Relaxed structures: Pbca HfO2(001) on P42/mnm Bi2MgO6(100)

1 cell of HfO2(001) on 1 of Bi2MgO6(100), with [100] along [010]; the film is strained by −2.1% and −4.2% in the plane and +2.4% along its normal. The learned potential PET-MAD placed the film on the substrate, for up to three pairs of terminations. DFT then relaxed up to 6 Å on each side of the interface, with the rest of the substrate held and the rest of the film rigid, and the same atoms of each slab alone.

The interface (20 Bi, 28 Hf, 10 Mg and 116 O atoms), relaxed in r2SCAN+rVV10:
174
Lattice="4.826 0 0 0 9.7636 0 0 0 57.6" pbc="T T F"
O 0.417 8.367 7.158
O 4.295 9.166 7.519
O 2.982 6.194 7.72
Bi 2.434 7.954 8.581
Bi 2.457 1.627 8.703
Mg 2.328 4.993 9.111
O 1.436 3.274 9.495
O 1.54 9.762 9.575
O 1.403 6.548 9.761
O 3.96 1.64 10.144
O 3.925 4.832 10.208
O 3.859 8.112 10.173
Mg 0.007 9.736 11.098
Bi 0.037 3.242 11.195
Bi 4.788 6.547 11.213
O 0.978 1.598 12.018
O 0.997 4.881 12.068
O 0.891 8.175 12.127
O 3.352 0.003 12.597
O 3.339 3.256 12.621
O 3.304 6.475 12.646
Bi 2.413 1.628 13.59
Mg 2.413 4.882 13.59
Bi 2.413 8.135 13.59
O 1.458 0 14.545
O 1.486 3.273 14.517
O 1.486 6.491 14.517
O 3.871 4.882 15.049
O 3.899 1.609 15.077
O 3.899 8.155 15.077
Mg 0 0 16.003
Bi 0 3.253 16.003
Bi 0 6.51 16.003
O 0.927 1.609 16.93
O 0.927 8.155 16.93
O 0.955 4.882 16.958
O 3.368 0 17.462
O 3.34 3.273 17.49
O 3.34 6.491 17.49
Bi 2.413 1.628 18.416
Mg 2.413 4.882 18.416
Bi 2.413 8.135 18.416
O 1.486 3.273 19.343
O 1.486 6.491 19.343
O 1.458 0 19.371
O 3.899 1.609 19.903
O 3.871 4.882 19.875
O 3.899 8.155 19.903
Mg 0 0 20.829
Bi 0 3.253 20.829
Bi 0 6.51 20.829
O 0.927 1.609 21.756
O 0.955 4.882 21.784
O 0.927 8.155 21.756
O 3.368 0 22.288
O 3.34 3.273 22.316
O 3.34 6.491 22.316
Bi 2.413 1.628 23.242
Mg 2.413 4.882 23.242
Bi 2.413 8.135 23.242
O 1.458 0 24.197
O 1.486 3.273 24.169
O 1.486 6.491 24.169
O 3.899 1.609 24.729
O 3.871 4.882 24.701
O 3.899 8.155 24.729
Mg 0 0 25.655
Bi 0 3.253 25.655
Bi 0 6.51 25.655
O 0.937 1.613 26.57
O 0.949 4.878 26.609
O 0.932 8.161 26.575
O 3.343 0.019 27.085
O 3.349 6.494 27.137
O 3.36 3.274 27.17
Bi 2.437 8.157 28.038
Bi 2.402 1.631 28.075
Mg 2.388 4.877 28.081
O 1.479 6.535 28.915
O 1.485 3.221 29.031
O 1.523 0.004 29.094
O 4.007 1.564 29.467
O 3.959 8.16 29.486
O 3.81 4.952 29.593
Bi 4.691 3.276 30.45
Bi 0.086 6.563 30.441
Mg 4.776 9.72 30.5
O 1.274 4.863 31.076
O 1.066 8.17 31.417
O 0.797 1.99 31.819
O 3.187 2.736 31.858
O 3.518 6.886 31.993
O 3.655 9.675 32.287
O 4.712 4.351 33
Hf 2.175 8.539 33.019
Hf 1.81 3.668 33.051
Hf 4.287 1.489 33.344
Hf 4.244 6.083 33.692
O 1.355 0.419 33.824
O 2.304 5.368 33.967
O 0.693 7.558 34.437
O 3.058 2.729 34.514
O 0.699 2.697 34.681
O 3.083 7.62 34.706
O 3.809 0.454 35.209
O 4.746 5.382 35.551
Hf 1.904 1.318 35.691
Hf 1.84 6.247 35.825
Hf 4.259 3.532 36.147
Hf 4.348 8.497 36.108
O 1.425 9.316 36.541
O 2.357 4.45 36.583
O 0.669 2.171 37.205
O 3.119 7.096 37.225
O 3.072 2.175 37.333
O 0.694 7.112 37.369
O 4.787 4.451 37.985
O 3.822 9.335 37.983
Hf 1.861 3.567 38.424
Hf 1.924 8.451 38.424
Hf 4.339 1.332 38.81
Hf 4.272 6.213 38.81
O 1.411 0.45 39.249
O 2.373 5.332 39.25
O 3.114 2.704 39.883
O 0.671 7.585 39.883
O 0.701 2.702 40.021
O 3.082 7.585 40.02
O 3.823 0.449 40.652
O 4.787 5.333 40.654
Hf 1.927 1.332 41.094
Hf 1.859 6.216 41.094
Hf 4.274 3.57 41.477
Hf 4.337 8.451 41.477
O 2.374 4.452 41.918
O 1.41 9.333 41.917
O 0.673 2.198 42.551
O 3.112 7.08 42.551
O 3.087 2.198 42.687
O 0.698 7.081 42.687
O 4.787 4.451 43.321
O 3.822 9.335 43.319
Hf 1.861 3.567 43.761
Hf 1.924 8.451 43.761
Hf 4.339 1.332 44.146
Hf 4.272 6.213 44.147
O 1.411 0.45 44.586
O 2.373 5.332 44.586
O 3.143 2.731 45.214
O 0.642 7.612 45.214
O 0.724 2.693 45.375
O 3.061 7.575 45.375
O 3.786 0.431 45.981
O 0 5.314 45.982
Hf 1.935 1.337 46.436
Hf 1.852 6.219 46.437
Hf 4.362 3.557 46.843
Hf 4.25 8.439 46.843
O 2.529 4.516 47.328
O 1.257 9.398 47.326
O 3.163 2.197 47.876
O 0.623 7.079 47.876
O 0.766 2.239 47.971
O 3.021 7.119 47.971
O 0.153 4.399 48.825
O 3.631 9.283 48.82
Hf 2.129 3.631 49.166
Hf 1.656 8.514 49.167
Hf 4.338 1.293 49.379
Hf 4.273 6.174 49.38
O 1.157 0.427 50.067
O 2.626 5.31 50.064
O 3.208 2.491 50.421
O 0.574 7.376 50.42

The strained slab of Pbca HfO2(001) alone (28 Hf and 56 O atoms), relaxed in r2SCAN+rVV10:
84
Lattice="4.826 0 0 0 9.7636 0 0 0 32" pbc="T T F"
O 0.822 2.484 6.866
O 2.956 7.366 6.866
O 3.591 0.422 7.254
O 0.187 5.305 7.255
Hf 1.918 1.26 7.908
Hf 1.861 6.141 7.909
Hf 4.541 3.602 8.115
Hf 4.064 8.484 8.114
O 2.552 4.364 8.471
O 1.227 9.248 8.472
O 3.175 2.206 9.328
O 0.604 7.088 9.328
O 0.749 2.163 9.405
O 3.03 7.044 9.405
O 0.105 4.48 9.967
O 3.674 9.361 9.967
Hf 1.834 8.408 10.449
Hf 1.945 3.525 10.45
Hf 4.34 1.305 10.847
Hf 4.265 6.187 10.847
O 1.377 0.407 11.299
O 2.402 5.289 11.3
O 3.136 2.667 11.915
O 0.643 7.55 11.914
O 0.729 2.704 12.072
O 3.05 7.586 12.072
O 3.82 0.418 12.698
O 4.784 5.302 12.7
Hf 1.921 1.302 13.139
Hf 1.858 6.185 13.139
Hf 4.27 3.54 13.525
Hf 4.337 8.421 13.524
O 2.371 4.421 13.964
O 1.409 9.303 13.964
O 0.668 2.167 14.597
O 3.111 7.049 14.598
O 3.08 2.167 14.734
O 0.698 7.05 14.735
O 4.785 4.42 15.368
O 3.821 9.304 15.367
Hf 1.857 3.537 15.809
Hf 1.924 8.421 15.809
Hf 4.334 1.301 16.192
Hf 4.271 6.183 16.192
O 1.407 0.42 16.632
O 2.371 5.301 16.633
O 3.11 2.673 17.266
O 0.67 7.555 17.265
O 0.695 2.672 17.402
O 3.084 7.555 17.402
O 3.82 0.418 18.034
O 4.784 5.302 18.036
Hf 1.921 1.302 18.475
Hf 1.858 6.185 18.475
Hf 4.27 3.54 18.861
Hf 4.337 8.421 18.86
O 2.371 4.421 19.3
O 1.409 9.303 19.3
O 0.639 2.14 19.928
O 3.14 7.022 19.929
O 3.058 2.177 20.089
O 0.721 7.06 20.09
O 4.823 4.438 20.696
O 3.783 9.321 20.696
Hf 1.849 3.534 21.151
Hf 1.932 8.415 21.151
Hf 4.248 1.314 21.557
Hf 4.359 6.196 21.558
O 1.254 0.355 22.041
O 2.527 5.237 22.042
O 0.62 2.674 22.591
O 3.16 7.556 22.59
O 3.018 2.634 22.685
O 0.764 7.514 22.685
O 3.628 0.47 23.535
O 0.15 5.354 23.539
Hf 1.653 1.239 23.881
Hf 2.126 6.122 23.881
Hf 4.27 3.579 24.095
Hf 4.335 8.46 24.093
O 2.623 4.443 24.779
O 1.154 9.326 24.781
O 0.572 2.377 25.135
O 3.205 7.262 25.135

The interface (20 Bi, 28 Hf, 10 Mg and 116 O atoms), relaxed in r2SCAN+rVV10:
174
Lattice="4.826 0 0 0 9.7636 0 0 0 56" pbc="T T F"
O 3.228 0.003 6.613
O 3.101 3.218 6.641
O 3.107 6.549 6.642
Bi 2.489 1.655 7.692
Mg 2.482 4.885 7.676
Bi 2.491 8.113 7.692
O 1.325 0 8.466
O 1.348 3.26 8.546
O 1.346 6.506 8.543
O 3.851 1.59 9.233
O 3.821 4.882 9.191
O 3.849 8.175 9.235
Mg 0.003 0 10.127
Bi 4.823 3.255 10.127
Bi 4.823 6.511 10.125
O 0.953 1.609 11.018
O 0.952 8.155 11.02
O 0.958 4.883 11.064
O 3.371 0 11.595
O 3.345 3.265 11.606
O 3.345 6.498 11.606
Bi 2.413 1.628 12.537
Mg 2.413 4.882 12.537
Bi 2.413 8.135 12.537
O 1.458 0 13.492
O 1.486 3.273 13.464
O 1.486 6.491 13.464
O 3.899 1.609 14.024
O 3.871 4.882 13.996
O 3.899 8.155 14.024
Mg 0 0 14.95
Bi 0 3.253 14.95
Bi 0 6.51 14.95
O 0.927 1.609 15.877
O 0.955 4.882 15.905
O 0.927 8.155 15.877
O 3.368 0 16.409
O 3.34 3.273 16.437
O 3.34 6.491 16.437
Bi 2.413 1.628 17.363
Mg 2.413 4.882 17.363
Bi 2.413 8.135 17.363
O 1.458 0 18.318
O 1.486 3.273 18.29
O 1.486 6.491 18.29
O 3.899 1.609 18.85
O 3.871 4.882 18.822
O 3.899 8.155 18.85
Mg 0 0 19.776
Bi 0 3.253 19.776
Bi 0 6.51 19.776
O 0.927 1.609 20.703
O 0.955 4.882 20.731
O 0.927 8.155 20.703
O 3.368 0 21.235
O 3.34 3.273 21.263
O 3.34 6.491 21.263
Bi 2.413 1.628 22.189
Mg 2.413 4.882 22.189
Bi 2.413 8.135 22.189
O 1.458 0 23.144
O 1.486 3.273 23.116
O 1.486 6.491 23.116
O 3.871 4.882 23.648
O 3.899 1.609 23.676
O 3.899 8.155 23.676
Mg 0 0 24.602
Bi 0 3.253 24.602
Bi 0 6.51 24.602
O 0.931 1.603 25.523
O 0.936 8.151 25.518
O 0.948 4.885 25.557
O 3.342 9.745 26.032
O 3.349 3.27 26.084
O 3.36 6.49 26.117
Bi 2.437 1.607 26.985
Mg 2.388 4.888 27.028
Bi 2.402 8.133 27.022
O 1.48 3.23 27.862
O 1.486 6.544 27.979
O 1.523 9.761 28.041
O 3.959 1.605 28.433
O 4.008 8.2 28.412
O 3.809 4.813 28.539
Mg 4.777 0.045 29.447
Bi 0.085 3.202 29.387
Bi 4.691 6.489 29.397
O 1.273 4.902 30.024
O 1.066 1.597 30.364
O 3.186 7.032 30.804
O 0.795 7.779 30.764
O 3.518 2.882 30.94
O 3.654 0.093 31.233
O 4.71 5.42 31.947
Hf 2.175 1.23 31.965
Hf 1.809 6.102 31.998
Hf 4.286 8.28 32.291
Hf 4.244 3.687 32.638
O 1.354 9.35 32.77
O 2.304 4.401 32.913
O 0.692 2.212 33.383
O 3.058 7.041 33.46
O 0.698 7.073 33.628
O 3.083 2.15 33.652
O 3.808 9.316 34.154
O 4.745 4.388 34.497
Hf 1.903 8.452 34.637
Hf 1.839 3.523 34.771
Hf 4.348 1.273 35.054
Hf 4.258 6.238 35.094
O 1.425 0.454 35.487
O 2.356 5.32 35.529
O 3.118 2.674 36.172
O 0.668 7.599 36.152
O 0.693 2.658 36.316
O 3.072 7.595 36.279
O 3.822 0.435 36.93
O 4.786 5.319 36.931
Hf 1.923 1.32 37.371
Hf 1.86 6.203 37.371
Hf 4.271 3.557 37.757
Hf 4.339 8.439 37.756
O 2.372 4.438 38.196
O 1.411 9.32 38.196
O 0.67 2.185 38.829
O 3.113 7.066 38.83
O 3.082 2.185 38.966
O 0.7 7.068 38.967
O 4.786 4.438 39.6
O 3.822 9.321 39.599
Hf 1.859 3.554 40.04
Hf 1.926 8.438 40.04
Hf 4.336 1.319 40.424
Hf 4.273 6.2 40.423
O 1.409 0.437 40.864
O 2.373 5.319 40.864
O 3.112 2.691 41.498
O 0.672 7.572 41.497
O 0.697 2.69 41.634
O 3.086 7.572 41.634
O 3.822 0.435 42.266
O 4.786 5.319 42.268
Hf 1.923 1.32 42.707
Hf 1.86 6.203 42.707
Hf 4.271 3.557 43.093
Hf 4.339 8.439 43.092
O 2.372 4.438 43.532
O 1.411 9.32 43.532
O 0.641 2.158 44.16
O 3.142 7.04 44.16
O 3.06 2.195 44.321
O 0.723 7.077 44.322
O 4.825 4.456 44.928
O 3.785 9.339 44.928
Hf 1.851 3.551 45.383
Hf 1.934 8.433 45.383
Hf 4.249 1.331 45.789
Hf 4.361 6.213 45.79
O 1.256 0.373 46.273
O 2.528 5.254 46.274
O 0.622 2.691 46.822
O 3.162 7.573 46.822
O 3.02 2.651 46.917
O 0.766 7.532 46.917
O 3.63 0.488 47.767
O 0.152 5.372 47.771
Hf 1.655 1.256 48.113
Hf 2.128 6.139 48.112
Hf 4.272 3.596 48.326
Hf 4.337 8.477 48.325
O 2.625 4.461 49.011
O 1.156 9.344 49.013
O 0.574 2.395 49.366
O 3.207 7.279 49.367
